Relaxed crystal structures

ZrAl3 (Pm-3m), relaxed in PBE:
{"group": "Pm-3m", "cell": {"a": 4.105}, "sites": [["Al", "3c", 0, 0.5, 0.5], ["Zr", "1a", 0, 0, 0]]}

TiAl3 (Pm-3m), relaxed in PBE:
{"group": "Pm-3m", "cell": {"a": 3.98}, "sites": [["Al", "3c", 0, 0.5, 0.5], ["Ti", "1a", 0, 0, 0]]}

Ti3Al (Pm-3m), relaxed in PBE:
{"group": "Pm-3m", "cell": {"a": 4.051}, "sites": [["Ti", "3c", 0, 0.5, 0.5], ["Al", "1a", 0, 0, 0]]}

Sc3Al (Pm-3m), relaxed in PBE:
{"group": "Pm-3m", "cell": {"a": 4.428}, "sites": [["Sc", "3c", 0, 0.5, 0.5], ["Al", "1a", 0, 0, 0]]}

Sc3Ge (Pm-3m), relaxed in PBE:
{"group": "Pm-3m", "cell": {"a": 4.364}, "sites": [["Sc", "3c", 0, 0.5, 0.5], ["Ge", "1a", 0, 0, 0]]}

Sc3Zr (Pm-3m), relaxed in PBE:
{"group": "Pm-3m", "cell": {"a": 4.571}, "sites": [["Sc", "3c", 0, 0.5, 0.5], ["Zr", "1a", 0, 0, 0]]}

ScSi3 (Pm-3m), relaxed in PBE:
{"group": "Pm-3m", "cell": {"a": 3.969}, "sites": [["Si", "3c", 0, 0.5, 0.5], ["Sc", "1a", 0, 0, 0]]}
